Relaxed structures from a DFT study of SiH3F adsorbed on Si-terminated IrSi(011) (axes b < a < c)

They can include metastable forms and reference structures, such as a clean host or a free molecule. Learned potentials proposed many of the starting structures, and made any amorphous part.

A slab (FH3Ir48Si49), relaxed in rev-vdW-DF2 with the first 48 atoms held:
101
Lattice="13.176 0 0 -5.5698 11.9409 0 0 0 25" pbc="T T F"
Si 6.923 2.416 6
Si -0.296 2.818 6
Si 2.237 5.401 6
Si 8.194 5.803 6
Si -2.449 8.386 6
Si 3.507 8.788 6
Si 6.04 11.371 6
Si -1.179 11.774 6
Ir 0.398 0.6 6.788
Ir 4.62 2.107 6.788
Ir 8.888 3.585 6.788
Ir -0.066 5.092 6.788
Ir 4.201 6.571 6.788
Ir 8.423 8.078 6.788
Ir -0.485 9.556 6.788
Ir 3.737 11.063 6.788
Ir 6.696 0.194 7.05
Ir 10.963 1.672 7.05
Ir 2.009 3.179 7.05
Ir 6.277 4.657 7.05
Ir -2.677 6.164 7.05
Ir 1.59 7.643 7.05
Ir 5.812 9.15 7.05
Ir -3.096 10.628 7.05
Si 2.703 0.961 7.837
Si 8.66 1.364 7.837
Si 11.193 3.947 7.837
Si 3.973 4.349 7.837
Si 6.506 6.932 7.837
Si -0.713 7.334 7.837
Si 1.82 9.917 7.837
Si 7.777 10.319 7.837
Si 12.434 0.724 8.916
Si 5.215 1.126 8.916
Si 7.747 3.709 8.916
Si 0.528 4.111 8.916
Si 3.061 6.694 8.916
Si 9.018 7.096 8.916
Si -1.625 9.68 8.916
Si 4.331 10.082 8.916
Ir 10.131 0.415 9.704
Ir 1.222 1.894 9.704
Ir 5.444 3.401 9.704
Ir 9.712 4.879 9.704
Ir 0.758 6.386 9.704
Ir 5.025 7.864 9.704
Ir -3.929 9.371 9.704
Ir 0.339 10.849 9.704
Ir 7.526 1.501 9.908
Ir -1.375 2.974 9.914
Ir 2.831 4.498 9.9
Ir 7.115 5.962 9.918
Ir -1.839 7.488 9.931
Ir 2.425 8.946 9.912
Ir 6.639 10.452 9.907
Ir 3.316 0.02 10.016
Si 3.505 2.313 10.7
Si 9.511 2.646 10.736
Si -1.175 5.257 10.738
Si 4.817 5.641 10.732
Si 7.317 8.244 10.731
Si 0.132 8.621 10.741
Si 2.65 11.222 10.733
Si -4.573 11.605 10.732
Si 0.106 2.104 11.88
Si 6.13 2.463 11.871
Si 8.599 5.101 11.878
Si 1.441 5.449 11.876
Si 3.894 8.094 11.877
Si -3.244 8.463 11.864
Si -0.787 11.059 11.868
Si 5.267 11.439 11.881
Ir 2.187 3.216 12.546
Ir 6.85 0.256 12.555
Ir 10.984 1.827 12.59
Ir 6.276 4.801 12.572
Ir -2.526 6.24 12.585
Ir 1.578 7.795 12.563
Ir 5.955 9.216 12.571
Ir 8.372 2.86 12.789
Ir -0.489 4.294 12.784
Ir 3.674 5.85 12.785
Ir 7.983 7.279 12.775
Ir 3.314 10.28 12.8
Ir -3.056 10.709 12.808
Ir 7.518 11.801 12.808
Ir 4.199 1.25 12.909
Ir -0.983 8.829 12.893
Si 9.101 0.622 13.401
Si 4.397 3.617 13.382
Si 10.347 4.023 13.411
Si -0.276 6.569 13.426
Si 5.654 7.001 13.402
Si 8.178 9.539 13.44
Si 1.008 9.987 13.424
Si 1.852 1.038 13.451
H -2.09 9.916 13.985
Si 5.09 0.934 15.103
H 6.263 1.787 15.469
F -0.066 11.336 15.534
H 4.001 1.228 16.09

A slab (FH3Ir48Si49), relaxed in rev-vdW-DF2 with the first 48 atoms held:
101
Lattice="13.176 0 0 -5.5698 11.9409 0 0 0 25" pbc="T T F"
Si 6.923 2.416 6
Si -0.296 2.818 6
Si 2.237 5.401 6
Si 8.194 5.803 6
Si -2.449 8.386 6
Si 3.507 8.788 6
Si 6.04 11.371 6
Si -1.179 11.774 6
Ir 0.398 0.6 6.788
Ir 4.62 2.107 6.788
Ir 8.888 3.585 6.788
Ir -0.066 5.092 6.788
Ir 4.201 6.571 6.788
Ir 8.423 8.078 6.788
Ir -0.485 9.556 6.788
Ir 3.737 11.063 6.788
Ir 6.696 0.194 7.05
Ir 10.963 1.672 7.05
Ir 2.009 3.179 7.05
Ir 6.277 4.657 7.05
Ir -2.677 6.164 7.05
Ir 1.59 7.643 7.05
Ir 5.812 9.15 7.05
Ir -3.096 10.628 7.05
Si 2.703 0.961 7.837
Si 8.66 1.364 7.837
Si 11.193 3.947 7.837
Si 3.973 4.349 7.837
Si 6.506 6.932 7.837
Si -0.713 7.334 7.837
Si 1.82 9.917 7.837
Si 7.777 10.319 7.837
Si 12.434 0.724 8.916
Si 5.215 1.126 8.916
Si 7.747 3.709 8.916
Si 0.528 4.111 8.916
Si 3.061 6.694 8.916
Si 9.018 7.096 8.916
Si -1.625 9.68 8.916
Si 4.331 10.082 8.916
Ir 10.131 0.415 9.704
Ir 1.222 1.894 9.704
Ir 5.444 3.401 9.704
Ir 9.712 4.879 9.704
Ir 0.758 6.386 9.704
Ir 5.025 7.864 9.704
Ir -3.929 9.371 9.704
Ir 0.339 10.849 9.704
Ir 7.526 1.504 9.908
Ir -1.375 2.981 9.914
Ir 2.838 4.493 9.915
Ir 7.113 5.964 9.912
Ir -1.839 7.483 9.921
Ir 2.432 8.972 9.95
Ir 6.643 10.461 9.905
Ir -2.261 11.933 9.916
Si 3.512 2.276 10.742
Si 9.502 2.657 10.736
Si -1.169 5.263 10.744
Si 4.818 5.639 10.74
Si 7.326 8.247 10.733
Si -4.555 11.608 10.748
Si 0.142 8.613 10.769
Si 2.651 11.231 10.764
Si 0.117 2.151 11.879
Si 6.141 2.491 11.871
Si 8.604 5.144 11.882
Si 1.449 5.512 11.883
Si 3.897 8.14 11.864
Si -3.234 8.482 11.882
Si -0.786 11.097 11.864
Si 5.234 11.439 11.889
Ir 6.901 0.26 12.546
Ir 10.973 1.845 12.575
Ir 2.173 3.283 12.591
Ir 6.294 4.838 12.581
Ir -2.516 6.27 12.594
Ir 5.955 9.25 12.569
Ir -3.079 10.817 12.609
Ir 1.615 7.824 12.651
Ir 4.211 1.341 12.793
Ir 8.372 2.894 12.798
Ir -0.486 4.334 12.801
Ir 3.693 5.885 12.801
Ir 8 7.327 12.802
Ir -1.002 8.855 12.832
Ir 7.487 11.85 12.801
Ir 3.304 10.226 13.204
Si 9.091 0.689 13.423
Si 1.864 1.071 13.416
Si 4.422 3.63 13.409
Si 10.36 4.049 13.399
Si -0.271 6.612 13.446
Si 5.673 7.028 13.393
Si 8.215 9.609 13.411
Si 0.916 10.052 13.453
H 3.129 8.994 14.27
Si 4.458 10.3 15.312
H 5.606 11.258 15.346
F 5.05 8.868 15.834
H 3.494 10.675 16.391

A slab (FH3Ir48Si49), relaxed in rev-vdW-DF2 with the first 48 atoms held:
101
Lattice="13.176 0 0 -5.5698 11.9409 0 0 0 25" pbc="T T F"
Si 6.923 2.416 6
Si -0.296 2.818 6
Si 2.237 5.401 6
Si 8.194 5.803 6
Si -2.449 8.386 6
Si 3.507 8.788 6
Si 6.04 11.371 6
Si -1.179 11.774 6
Ir 0.398 0.6 6.788
Ir 4.62 2.107 6.788
Ir 8.888 3.585 6.788
Ir -0.066 5.092 6.788
Ir 4.201 6.571 6.788
Ir 8.423 8.078 6.788
Ir -0.485 9.556 6.788
Ir 3.737 11.063 6.788
Ir 6.696 0.194 7.05
Ir 10.963 1.672 7.05
Ir 2.009 3.179 7.05
Ir 6.277 4.657 7.05
Ir -2.677 6.164 7.05
Ir 1.59 7.643 7.05
Ir 5.812 9.15 7.05
Ir -3.096 10.628 7.05
Si 2.703 0.961 7.837
Si 8.66 1.364 7.837
Si 11.193 3.947 7.837
Si 3.973 4.349 7.837
Si 6.506 6.932 7.837
Si -0.713 7.334 7.837
Si 1.82 9.917 7.837
Si 7.777 10.319 7.837
Si 12.434 0.724 8.916
Si 5.215 1.126 8.916
Si 7.747 3.709 8.916
Si 0.528 4.111 8.916
Si 3.061 6.694 8.916
Si 9.018 7.096 8.916
Si -1.625 9.68 8.916
Si 4.331 10.082 8.916
Ir 10.131 0.415 9.704
Ir 1.222 1.894 9.704
Ir 5.444 3.401 9.704
Ir 9.712 4.879 9.704
Ir 0.758 6.386 9.704
Ir 5.025 7.864 9.704
Ir -3.929 9.371 9.704
Ir 0.339 10.849 9.704
Ir 7.527 1.506 9.914
Ir -1.373 2.988 9.921
Ir 2.839 4.487 9.915
Ir 7.117 5.963 9.916
Ir -1.83 7.487 9.944
Ir 2.425 8.948 9.906
Ir 6.642 10.46 9.911
Ir -2.261 11.933 9.907
Si 3.515 2.27 10.748
Si 9.509 2.656 10.744
Si 4.823 5.637 10.741
Si 7.32 8.243 10.738
Si 2.636 11.225 10.735
Si -4.553 11.616 10.734
Si -1.183 5.262 10.767
Si 0.122 8.644 10.769
Si 0.122 2.149 11.882
Si 6.146 2.505 11.878
Si 8.625 5.132 11.882
Si 1.458 5.472 11.866
Si 3.905 8.109 11.87
Si -3.202 8.466 11.867
Si -0.779 11.069 11.884
Si 5.268 11.465 11.881
Ir 1.568 7.851 12.55
Ir 6.847 0.273 12.571
Ir 10.991 1.861 12.597
Ir 2.174 3.274 12.607
Ir 6.301 4.847 12.591
Ir -2.521 6.262 12.637
Ir 5.968 9.24 12.576
Ir -3.07 10.798 12.587
Ir 4.214 1.344 12.802
Ir 8.379 2.884 12.802
Ir -0.483 4.33 12.831
Ir 3.682 5.873 12.793
Ir 8.016 7.323 12.798
Ir 3.328 10.301 12.799
Ir 7.501 11.841 12.799
Ir -1.055 8.823 13.179
Si 9.103 0.649 13.4
Si 1.873 1.06 13.409
Si 4.428 3.632 13.417
Si 10.354 4.043 13.443
Si 5.666 7.033 13.408
Si 8.214 9.602 13.393
Si 1.028 10.018 13.427
Si -0.215 6.579 13.453
H -2.034 8.193 14.335
Si -1.491 9.947 15.271
H -1.098 11.392 15.264
H -2.862 9.82 15.847
F -0.517 9.249 16.378

A slab (FH3Ir48Si49), relaxed in rev-vdW-DF2 with the first 48 atoms held:
101
Lattice="13.176 0 0 -5.5698 11.9409 0 0 0 25" pbc="T T F"
Si 6.923 2.416 6
Si -0.296 2.818 6
Si 2.237 5.401 6
Si 8.194 5.803 6
Si -2.449 8.386 6
Si 3.507 8.788 6
Si 6.04 11.371 6
Si -1.179 11.774 6
Ir 0.398 0.6 6.788
Ir 4.62 2.107 6.788
Ir 8.888 3.585 6.788
Ir -0.066 5.092 6.788
Ir 4.201 6.571 6.788
Ir 8.423 8.078 6.788
Ir -0.485 9.556 6.788
Ir 3.737 11.063 6.788
Ir 6.696 0.194 7.05
Ir 10.963 1.672 7.05
Ir 2.009 3.179 7.05
Ir 6.277 4.657 7.05
Ir -2.677 6.164 7.05
Ir 1.59 7.643 7.05
Ir 5.812 9.15 7.05
Ir -3.096 10.628 7.05
Si 2.703 0.961 7.837
Si 8.66 1.364 7.837
Si 11.193 3.947 7.837
Si 3.973 4.349 7.837
Si 6.506 6.932 7.837
Si -0.713 7.334 7.837
Si 1.82 9.917 7.837
Si 7.777 10.319 7.837
Si 12.434 0.724 8.916
Si 5.215 1.126 8.916
Si 7.747 3.709 8.916
Si 0.528 4.111 8.916
Si 3.061 6.694 8.916
Si 9.018 7.096 8.916
Si -1.625 9.68 8.916
Si 4.331 10.082 8.916
Ir 10.131 0.415 9.704
Ir 1.222 1.894 9.704
Ir 5.444 3.401 9.704
Ir 9.712 4.879 9.704
Ir 0.758 6.386 9.704
Ir 5.025 7.864 9.704
Ir -3.929 9.371 9.704
Ir 0.339 10.849 9.704
Ir 3.314 0.014 9.944
Ir 7.525 1.503 9.907
Ir -1.379 2.976 9.915
Ir 2.839 4.488 9.906
Ir 7.114 5.965 9.913
Ir -1.849 7.477 9.915
Ir 2.427 8.948 9.911
Ir 6.65 10.467 9.921
Si 9.502 2.652 10.748
Si -1.175 5.261 10.741
Si 4.814 5.641 10.735
Si 7.319 8.248 10.744
Si 0.131 8.625 10.737
Si 2.637 11.232 10.733
Si 3.537 2.272 10.768
Si -4.546 11.6 10.767
Si 0.097 2.139 11.866
Si 6.115 2.479 11.884
Si 8.603 5.134 11.878
Si 1.452 5.472 11.87
Si 3.917 8.126 11.881
Si -3.24 8.491 11.881
Si -0.79 11.122 11.865
Si 5.257 11.465 11.882
Ir 2.206 3.245 12.548
Ir 6.837 0.288 12.585
Ir 10.978 1.86 12.606
Ir 6.282 4.826 12.571
Ir -2.517 6.264 12.59
Ir 1.605 7.82 12.575
Ir 5.971 9.252 12.596
Ir -3.075 10.808 12.637
Ir 8.367 2.892 12.801
Ir -0.479 4.325 12.792
Ir 3.683 5.876 12.798
Ir 8.002 7.318 12.801
Ir -0.998 8.865 12.797
Ir 3.314 10.309 12.798
Ir 7.488 11.839 12.831
Ir 4.194 1.278 13.177
Si 9.098 0.651 13.409
Si 4.398 3.671 13.426
Si 10.35 4.053 13.416
Si -0.267 6.614 13.408
Si 5.671 7.029 13.399
Si 8.217 9.597 13.443
Si 0.984 10.009 13.392
Si 1.806 1.091 13.453
H 4.045 0.112 14.32
Si 5.393 1.359 15.271
H 6.534 2.328 15.266
H 5.859 0.062 15.845
F 4.344 1.939 16.378

A slab (FH3Ir48Si49), relaxed in rev-vdW-DF2 with the first 48 atoms held:
101
Lattice="13.176 0 0 -5.5698 11.9409 0 0 0 25" pbc="T T F"
Si 6.923 2.416 6
Si -0.296 2.818 6
Si 2.237 5.401 6
Si 8.194 5.803 6
Si -2.449 8.386 6
Si 3.507 8.788 6
Si 6.04 11.371 6
Si -1.179 11.774 6
Ir 0.398 0.6 6.788
Ir 4.62 2.107 6.788
Ir 8.888 3.585 6.788
Ir -0.066 5.092 6.788
Ir 4.201 6.571 6.788
Ir 8.423 8.078 6.788
Ir -0.485 9.556 6.788
Ir 3.737 11.063 6.788
Ir 6.696 0.194 7.05
Ir 10.963 1.672 7.05
Ir 2.009 3.179 7.05
Ir 6.277 4.657 7.05
Ir -2.677 6.164 7.05
Ir 1.59 7.643 7.05
Ir 5.812 9.15 7.05
Ir -3.096 10.628 7.05
Si 2.703 0.961 7.837
Si 8.66 1.364 7.837
Si 11.193 3.947 7.837
Si 3.973 4.349 7.837
Si 6.506 6.932 7.837
Si -0.713 7.334 7.837
Si 1.82 9.917 7.837
Si 7.777 10.319 7.837
Si 12.434 0.724 8.916
Si 5.215 1.126 8.916
Si 7.747 3.709 8.916
Si 0.528 4.111 8.916
Si 3.061 6.694 8.916
Si 9.018 7.096 8.916
Si -1.625 9.68 8.916
Si 4.331 10.082 8.916
Ir 10.131 0.415 9.704
Ir 1.222 1.894 9.704
Ir 5.444 3.401 9.704
Ir 9.712 4.879 9.704
Ir 0.758 6.386 9.704
Ir 5.025 7.864 9.704
Ir -3.929 9.371 9.704
Ir 0.339 10.849 9.704
Ir 7.526 1.505 9.914
Ir -1.376 2.979 9.913
Ir 2.839 4.491 9.911
Ir 7.114 5.964 9.909
Ir -1.848 7.475 9.912
Ir 2.428 8.948 9.912
Ir 6.642 10.46 9.912
Ir -2.258 11.936 9.915
Si 3.516 2.275 10.747
Si 9.507 2.655 10.748
Si -1.173 5.26 10.749
Si 4.82 5.64 10.746
Si 7.318 8.244 10.749
Si 0.133 8.624 10.747
Si 2.631 11.229 10.748
Si -4.553 11.61 10.748
Si 0.12 2.16 11.882
Si 6.153 2.517 11.884
Si 8.613 5.149 11.882
Si 1.463 5.5 11.882
Si 3.928 8.134 11.884
Si -3.22 8.489 11.884
Si -0.759 11.114 11.883
Si 5.27 11.472 11.882
Ir 6.862 0.304 12.598
Ir 10.992 1.871 12.596
Ir 2.175 3.285 12.593
Ir 6.307 4.859 12.588
Ir -2.51 6.276 12.599
Ir 1.621 7.839 12.593
Ir 5.979 9.261 12.6
Ir -3.065 10.828 12.596
Ir 4.218 1.363 12.816
Ir 8.386 2.904 12.812
Ir -0.474 4.35 12.812
Ir 3.697 5.889 12.81
Ir 8.017 7.337 12.813
Ir -0.984 8.872 12.813
Ir 3.33 10.321 12.813
Ir 7.503 11.858 12.813
Si 9.116 0.664 13.413
Si 1.873 1.079 13.418
Si 4.418 3.659 13.409
Si 10.366 4.063 13.419
Si -0.258 6.634 13.417
Si 5.68 7.045 13.419
Si 8.232 9.62 13.417
Si 0.996 10.03 13.419
H 6.671 2.027 15.63
H 4.436 0.938 15.737
H 4.638 3.378 15.686
Si 5.283 2.091 16.152
F 5.335 2.145 17.763
